Relaxed structures: P-62m TaN(11-20) on P-4m2 InGaSb2(001) [zincblende (100)]

3 cells of TaN(11-20) on 4 of InGaSb2(001), with [0001] along [010]; the film is strained by +2.0% and −1.2% in the plane and +0.0% along its normal. The learned potential PET-MAD placed the film on the substrate, for up to three pairs of terminations. DFT then relaxed up to 6 Å on each side of the interface, with the rest of the substrate held and the rest of the film rigid, and the same atoms of each slab alone.

The strained slab of P-62m TaN(11-20) alone (45 N and 45 Ta atoms), relaxed in r2SCAN+rVV10:
90
Lattice="0 8.8893 0 -8.8893 0 0 0 0 25.6" pbc="T T F"
N -6.205 2.237 7.075
N -2.759 2.237 7.075
N -6.205 5.2 7.075
N -2.759 5.2 7.075
N -6.205 8.164 7.075
N -2.759 8.163 7.075
N -0.038 2.237 7.452
N -0.038 5.2 7.452
N -0.038 8.164 7.452
Ta -7.405 0.757 7.905
Ta -1.56 0.756 7.904
Ta -7.405 3.72 7.905
Ta -1.56 3.719 7.904
Ta -7.405 6.683 7.905
Ta -1.56 6.682 7.904
Ta -4.482 2.237 7.975
Ta -4.482 5.2 7.975
Ta -4.482 8.163 7.975
N -7.179 2.237 9.571
N -1.786 2.237 9.571
N -7.179 5.2 9.571
N -1.786 5.2 9.571
N -7.179 8.163 9.571
N -1.786 8.163 9.571
N -4.483 2.237 10.03
N -4.483 5.2 10.03
N -4.483 8.163 10.03
Ta -5.974 0.756 10.572
Ta -2.992 0.756 10.572
Ta -0.038 2.237 10.568
Ta -5.974 3.719 10.572
Ta -2.992 3.719 10.572
Ta -0.038 5.2 10.568
Ta -5.974 6.682 10.572
Ta -2.992 6.682 10.572
Ta -0.038 8.163 10.568
N -6.231 2.237 12.143
N -2.735 2.237 12.142
N -6.231 5.2 12.143
N -2.735 5.2 12.142
N -6.231 8.163 12.143
N -2.735 8.163 12.142
N -0.038 2.237 12.615
N -0.038 5.2 12.615
N -0.038 8.163 12.615
Ta -7.445 0.756 13.168
Ta -1.52 0.756 13.169
Ta -4.483 2.237 13.175
Ta -7.445 3.719 13.168
Ta -1.52 3.719 13.169
Ta -4.483 5.2 13.175
Ta -7.445 6.682 13.168
Ta -1.52 6.682 13.169
Ta -4.483 8.163 13.175
N -7.237 2.236 14.776
N -1.731 2.236 14.78
N -7.237 5.199 14.776
N -1.731 5.199 14.78
N -7.237 8.163 14.776
N -1.731 8.162 14.78
N -4.486 2.236 15.166
N -4.486 5.199 15.166
N -4.486 8.162 15.166
Ta -5.962 0.754 15.731
Ta -3.01 0.754 15.731
Ta -5.962 3.717 15.731
Ta -3.01 3.717 15.731
Ta -5.962 6.68 15.731
Ta -3.01 6.68 15.731
Ta -0.039 2.236 15.903
Ta -0.039 5.2 15.903
Ta -0.039 8.163 15.903
N -6.068 2.234 17.324
N -2.918 2.237 17.327
N -6.068 5.197 17.324
N -2.918 5.2 17.327
N -6.068 8.16 17.324
N -2.918 8.163 17.327
Ta -7.459 0.753 18.146
Ta -7.459 3.717 18.146
Ta -7.459 6.68 18.146
Ta -1.533 0.756 18.157
Ta -1.533 3.719 18.157
Ta -1.533 6.683 18.157
N -0.053 2.235 18.29
N -0.053 5.198 18.29
N -0.053 8.161 18.29
Ta -4.494 2.236 18.53
Ta -4.494 5.199 18.53
Ta -4.494 8.162 18.53

The interface (16 Ga, 16 In, 45 N, 32 Sb and 45 Ta atoms), relaxed in r2SCAN+rVV10:
154
Lattice="0 8.8893 0 -8.8893 0 0 0 0 50.4" pbc="T T F"
In -0.002 0.01 6.932
In -4.447 4.455 6.932
Sb -4.446 1.781 7.081
Sb -0.004 2.684 7.083
Sb -0.002 6.226 7.081
Sb -4.448 7.129 7.083
Ga -6.671 2.226 8.626
Ga -2.228 2.229 8.627
Ga -6.673 6.673 8.627
Ga -2.226 6.671 8.626
Sb -6.689 0.006 10.155
Sb -2.2 0.004 10.154
Sb -6.644 4.449 10.154
Sb -2.244 4.451 10.155
In -4.445 0 11.853
In 0 0 11.853
In -4.445 4.445 11.853
In 0 4.445 11.853
Sb -4.445 2.222 13.56
Sb 0 2.222 13.56
Sb -4.445 6.667 13.56
Sb 0 6.667 13.56
Ga -6.667 2.222 15.047
Ga -2.222 2.222 15.047
Ga -6.667 6.667 15.047
Ga -2.222 6.667 15.047
Sb -6.667 0 16.533
Sb -2.222 0 16.533
Sb -6.667 4.445 16.533
Sb -2.222 4.445 16.533
In -4.445 0 18.241
In 0 0 18.241
In -4.445 4.445 18.241
In 0 4.445 18.241
Sb -4.445 2.222 19.948
Sb 0 2.222 19.948
Sb -4.445 6.667 19.948
Sb 0 6.667 19.948
Ga -6.667 2.222 21.435
Ga -2.222 2.222 21.435
Ga -6.667 6.667 21.435
Ga -2.222 6.667 21.435
Sb -6.667 0 22.921
Sb -2.222 0 22.921
Sb -6.667 4.445 22.921
Sb -2.222 4.445 22.921
In -4.445 0 24.629
In 0 0 24.629
In -4.445 4.445 24.629
In 0 4.445 24.629
Sb -8.866 6.638 26.28
Sb -4.468 6.696 26.28
Sb -8.849 2.246 26.372
Sb -4.485 2.198 26.372
Ga -2.222 6.665 27.703
Ga -2.222 2.222 27.831
Ga -6.667 6.665 27.79
Ga -6.667 2.222 28.002
Sb -2.848 4.503 29.19
Sb -1.597 8.829 29.19
Sb -6.406 4.567 29.421
Sb -6.929 8.765 29.419
In -0.272 4.908 30.211
In -4.174 8.421 30.21
N -3.98 0.725 32.128
N -0.48 0.747 32.14
N -3.966 3.687 32.141
N -0.467 3.71 32.127
N -0.479 6.588 32.067
N -3.968 6.736 32.067
N -6.668 6.662 32.534
N -6.673 0.754 32.575
N -6.663 3.68 32.575
Ta -8.183 2.202 33.029
Ta -5.153 2.233 33.029
Ta -5.139 5.186 32.969
Ta -2.223 6.662 33.028
Ta -8.197 8.138 32.969
Ta -2.208 0.723 33.058
Ta -2.238 3.712 33.058
Ta -8.141 5.179 33.083
Ta -5.194 8.145 33.083
N -8.426 6.669 34.637
N -4.91 6.654 34.638
N -8.431 0.729 34.653
N -4.908 0.744 34.659
N -8.429 3.691 34.659
N -4.905 3.705 34.653
N -2.222 0.733 35.097
N -2.225 3.701 35.096
N -2.223 6.662 35.079
Ta -6.673 0.735 35.64
Ta -6.663 3.699 35.64
Ta -3.715 5.181 35.635
Ta -0.74 5.181 35.649
Ta -6.668 6.662 35.639
Ta -3.707 8.143 35.649
Ta -0.732 8.142 35.635
Ta -3.711 2.219 35.65
Ta -0.736 2.215 35.65
N -3.971 0.735 37.217
N -0.475 0.735 37.216
N -3.971 3.698 37.217
N -0.475 3.698 37.216
N -3.971 6.662 37.217
N -0.475 6.662 37.216
N -6.668 0.735 37.689
N -6.668 3.699 37.689
N -6.668 6.662 37.689
Ta -2.224 0.735 38.249
Ta -8.15 2.217 38.242
Ta -5.186 2.217 38.242
Ta -2.224 3.699 38.249
Ta -8.15 5.18 38.242
Ta -5.186 5.18 38.242
Ta -2.224 6.662 38.249
Ta -8.15 8.143 38.242
Ta -5.186 8.143 38.242
N -8.361 0.734 39.854
N -4.978 0.735 39.85
N -8.361 3.697 39.854
N -4.978 3.698 39.85
N -8.361 6.66 39.854
N -4.978 6.661 39.85
N -2.227 0.735 40.24
N -2.227 3.698 40.24
N -2.227 6.661 40.24
Ta -3.703 2.215 40.805
Ta -0.751 2.216 40.805
Ta -3.703 5.178 40.805
Ta -0.751 5.179 40.805
Ta -3.703 8.141 40.805
Ta -0.751 8.142 40.805
Ta -6.669 0.735 40.976
Ta -6.669 3.698 40.976
Ta -6.669 6.661 40.976
N -3.809 0.732 42.398
N -0.659 0.736 42.401
N -3.809 3.695 42.398
N -0.659 3.699 42.401
N -3.809 6.659 42.398
N -0.659 6.662 42.401
Ta -8.163 2.218 43.231
Ta -5.2 2.215 43.22
Ta -8.163 5.181 43.231
Ta -5.2 5.178 43.22
Ta -8.163 8.144 43.231
Ta -5.2 8.141 43.22
N -6.683 0.733 43.364
N -6.683 3.696 43.364
N -6.683 6.659 43.364
Ta -2.235 0.734 43.605
Ta -2.235 3.697 43.605
Ta -2.235 6.661 43.605
